Relaxed point defects in CaTh4Ge5 (I4/m)

Each is one defect in a periodic cell, named by the atoms that it adds and removes. Nearby atoms may have rearranged, and its site needn't be the most stable one. Unless it was free, the lattice is the bulk crystal's, which may come from another functional.

One Ca vacancy (Ca4Ge25Th20), relaxed in r2SCAN:
49
Lattice="0 9.6452 0 4.8226 -4.8226 15.2328 19.2904 0 30.4655" pbc="T T T"
Ge 1.829 3.816 2.981
Th 1.014 6.688 3.066
Ge 2.941 0.989 6.027
Th 1.952 3.849 6.069
Th 3.849 7.698 6.107
Ca 4.821 4.821 9.037
Ge 3.839 -1.897 9.252
Ge 6.652 -1.006 12.249
Th 5.836 1.865 12.164
Ge 4.505 4.225 13.776
Ge 5.23 -3.425 15.231
Th 6.928 -0.795 15.231
Ge 5.814 2.164 15.231
Th 8.788 2.959 15.231
Ge 7.824 5.913 15.231
Ge 10.669 6.701 18.235
Ca 9.655 0.034 18.257
Ge 8.624 2.991 18.256
Th 11.476 3.814 18.336
Th 7.783 5.852 18.252
Th 10.613 -2.864 21.32
Ge 9.644 0.007 21.283
Th 12.518 0.973 21.331
Ge 11.536 3.829 21.311
Ge 10.641 -2.934 24.392
Ge 12.586 0.989 24.436
Th 11.597 3.849 24.394
Ge 14.466 4.829 24.412
Th 13.494 7.698 24.356
Ge 13.447 -1.831 27.439
Th 16.298 -1.009 27.359
Th 12.606 1.029 27.444
Ca 14.478 4.857 27.439
Ge 15.491 1.879 27.461
Ge 14.56 -4.706 30.464
Ge 16.588 -0.779 30.464
Th 15.366 2.091 30.464
Th 17.353 6.011 30.464
Ge 18.973 -0.597 31.92
Th 18.273 2.971 33.5
Ge 17.432 5.794 33.48
Ge 18.307 2.926 36.443
Ge 20.286 6.711 36.537
Ca 19.289 -0.002 36.659
Th 20.258 -2.864 39.608
Th 22.163 0.973 39.597
Ge 21.181 3.829 39.617
Th 23.095 -1.851 42.661
Ge 22.255 0.971 42.681

One Th vacancy (Ca5Ge25Th19), relaxed in r2SCAN:
49
Lattice="0 9.6452 0 4.8226 -4.8226 15.2328 19.2904 0 30.4655" pbc="T T T"
Ge 2.946 1.008 6.033
Th 3.829 7.676 6.079
Ge 3.836 -1.86 9.143
Ca 4.83 4.807 9.13
Th 5.822 1.962 12.153
Ge 4.85 4.815 12.213
Ge 6.763 8.641 12.26
Ge 7.806 -1.361 14.629
Th 8.644 3.065 15.196
Ge 7.778 5.804 15.212
Ge 5.906 1.767 15.256
Ge 5.928 -0.642 16.203
Ge 8.616 2.971 18.212
Ge 10.565 6.756 18.214
Ca 9.714 0.067 18.287
Th 7.685 5.762 18.268
Th 10.601 -2.873 21.306
Ge 9.596 -0.016 21.258
Th 12.503 0.974 21.303
Ge 11.49 3.817 21.329
Ge 14.486 4.814 24.347
Ge 10.661 -2.998 24.35
Ge 12.631 0.978 24.35
Th 11.617 3.819 24.388
Th 13.485 7.675 24.366
Ge 13.493 -1.906 27.439
Th 12.531 0.959 27.398
Ge 15.501 1.857 27.429
Ca 14.497 4.797 27.389
Th 16.438 8.649 27.424
Th 15.465 1.876 30.44
Ge 16.319 -1.019 30.47
Ca 19.272 0.016 30.478
Ge 18.224 3.019 30.484
Th 17.546 5.906 30.451
Th 16.399 -0.947 33.509
Ge 19.282 0.084 33.486
Th 18.221 2.884 33.481
Ge 17.43 5.867 33.465
Th 20.224 6.884 33.508
Ca 19.283 -0.001 36.53
Ge 18.3 2.97 36.503
Ge 20.293 6.634 36.511
Th 21.225 3.82 36.71
Th 20.275 -2.874 39.595
Th 22.168 0.959 39.605
Ge 21.151 3.814 39.622
Th 23.142 -1.963 42.643
Ge 22.28 0.981 42.681

One Ge vacancy (Ca5Ge24Th20), relaxed in r2SCAN:
49
Lattice="0 9.6452 0 4.8226 -4.8226 15.2328 19.2904 0 30.4655" pbc="T T T"
Ge 1.856 3.765 3.047
Th 1.033 6.596 3.047
Ge 2.947 0.995 6.049
Th 1.954 3.837 6.099
Th 3.837 7.691 6.099
Ge 3.818 -1.841 9.136
Ca 4.823 4.823 9.127
Ge 6.663 -1.005 12.189
Th 5.806 1.956 12.185
Ge 4.823 4.823 12.156
Th 7.689 5.806 12.185
Ca 4.823 4.823 15.145
Th 6.777 -0.985 15.227
Ge 9.645 0 15.241
Th 8.66 2.868 15.227
Ge 5.817 1.876 15.277
Ge 7.77 5.817 15.277
Ca 9.645 0 18.279
Ge 8.587 2.967 18.279
Th 11.418 3.79 18.279
Th 7.872 5.855 18.279
Ge 10.703 6.679 18.279
Th 10.631 -2.868 21.332
Ge 9.645 0 21.318
Th 12.514 0.985 21.332
Ge 11.521 3.828 21.282
Ge 13.473 7.77 21.282
Ge 10.65 -2.982 24.369
Ge 12.627 1.005 24.369
Th 11.601 3.84 24.373
Ge 14.468 4.823 24.402
Th 13.485 7.689 24.373
Ge 13.463 -1.841 27.422
Ge 15.473 1.841 27.422
Ca 14.468 4.823 27.432
Th 16.424 8.662 27.418
Ge 16.343 -0.995 30.51
Th 15.453 1.954 30.459
Ge 18.296 2.947 30.51
Th 17.336 5.808 30.459
Ge 17.434 -3.765 33.512
Th 18.258 3.05 33.512
Ge 20.285 6.698 36.515
Ca 19.29 0 36.646
Th 20.273 -2.866 39.606
Th 22.157 0.983 39.606
Ge 21.131 3.818 39.602
Th 23.13 -1.956 42.651
Ge 22.273 1.005 42.655
